Relaxed structures from a DFT study of the reaction Ni(tmeda)Cl2* → Ni(CH3N(CH2)CH2CH2N(CH3)CH3)Cl2* + H* on Al/Ni-terminated NiAl(110) precovered with 6.1 Cl per nm²

They can include metastable forms and reference structures, such as a clean host or a free molecule. Learned potentials proposed many of the starting structures, and made any amorphous part.

A slab (Al56Cl10Ni56), relaxed in rev-vdW-DF2 with the first 56 atoms held:
122
Lattice="14.112 0 0 -4.704 11.6418 0 0 0 27.5" pbc="T T F"
Ni 0 0 6
Ni 7.056 0 6
Al 4.704 0.832 6
Al 11.76 0.832 6
Ni 2.352 1.663 6
Ni 9.408 1.663 6
Al 0 2.495 6
Al 7.056 2.495 6
Ni 4.704 3.326 6
Ni 11.76 3.326 6
Al 2.352 4.158 6
Al 9.408 4.158 6
Ni 0 4.989 6
Ni 7.056 4.989 6
Al -2.352 5.821 6
Al 4.704 5.821 6
Ni 2.352 6.652 6
Ni 9.408 6.652 6
Al 0 7.484 6
Al 7.056 7.484 6
Ni -2.352 8.316 6
Ni 4.704 8.316 6
Al 2.352 9.147 6
Al 9.408 9.147 6
Ni 0 9.979 6
Ni 7.056 9.979 6
Al -2.352 10.81 6
Al 4.704 10.81 6
Ni 3.528 0 8.037
Ni 10.584 0 8.037
Al 1.176 0.832 8.037
Al 8.232 0.832 8.037
Ni 5.88 1.663 8.037
Ni 12.936 1.663 8.037
Al 3.528 2.495 8.037
Al 10.584 2.495 8.037
Ni 1.176 3.326 8.037
Ni 8.232 3.326 8.037
Al -1.176 4.158 8.037
Al 5.88 4.158 8.037
Ni 3.528 4.989 8.037
Ni 10.584 4.989 8.037
Al 1.176 5.821 8.037
Al 8.232 5.821 8.037
Ni -1.176 6.652 8.037
Ni 5.88 6.652 8.037
Al 3.528 7.484 8.037
Al 10.584 7.484 8.037
Ni 1.176 8.316 8.037
Ni 8.232 8.316 8.037
Al -1.176 9.147 8.037
Al 5.88 9.147 8.037
Ni -3.528 9.979 8.037
Ni 3.528 9.979 8.037
Al 1.176 10.81 8.037
Al 8.232 10.81 8.037
Al 4.743 0.776 10.046
Al 11.803 0.799 10.041
Al 7.07 2.429 10.001
Al 0.03 2.479 9.992
Al 2.377 4.123 10.021
Al 9.426 4.122 10.021
Al 4.706 5.773 10.036
Al 7.079 7.455 10.046
Al 9.435 9.117 10.042
Al -2.304 10.782 10.008
Ni 0.04 0.007 10.108
Ni 2.371 1.635 10.106
Ni 9.446 1.613 10.124
Ni 4.702 3.25 10.097
Ni 11.772 3.299 10.113
Ni 7.066 4.946 10.073
Ni 0.021 4.973 10.099
Al -2.335 5.802 10.062
Ni 2.366 6.611 10.115
Ni 9.448 6.636 10.126
Al 0.017 7.46 10.069
Ni -2.33 8.287 10.097
Ni 4.717 8.274 10.129
Al 2.37 9.102 10.067
Ni 0.022 9.928 10.056
Al 4.75 10.754 10.075
Ni 2.407 11.591 10.115
Ni 7.095 9.959 10.155
Ni 13.004 1.731 11.916
Ni 1.191 3.306 11.895
Ni 8.204 3.269 11.864
Ni 5.853 6.618 11.941
Ni -3.441 9.986 11.914
Ni 10.653 0.035 11.995
Ni 5.903 1.625 11.964
Ni 3.514 4.91 11.957
Ni 10.517 4.991 11.965
Ni -1.195 6.7 12.018
Ni 1.157 8.315 12.015
Ni 8.243 8.306 11.981
Ni 3.503 9.956 12.01
Ni -1.136 11.583 11.965
Al 5.882 4.122 12.072
Al -1.174 4.176 12.089
Al 8.216 5.776 12.096
Al 1.297 0.716 12.208
Al 8.313 0.727 12.163
Al 3.602 2.363 12.231
Al 10.632 2.458 12.158
Al 1.186 5.778 12.15
Al 3.551 7.407 12.163
Al 10.618 7.474 12.221
Al 5.919 9.076 12.168
Al -1.159 9.157 12.214
Al 1.16 10.77 12.154
Al 8.338 10.757 12.172
Cl 7.429 1.898 13.93
Cl 0.4 2.048 13.875
Cl 10.454 3.759 14.03
Cl -0.764 5.439 13.998
Cl 6.64 5.534 13.952
Cl 1.975 7.229 13.995
Cl 4.554 9.281 14.035
Cl 7.165 11.381 14.034
Cl 3.609 3.785 14.068
Cl 9.283 7.833 14.082
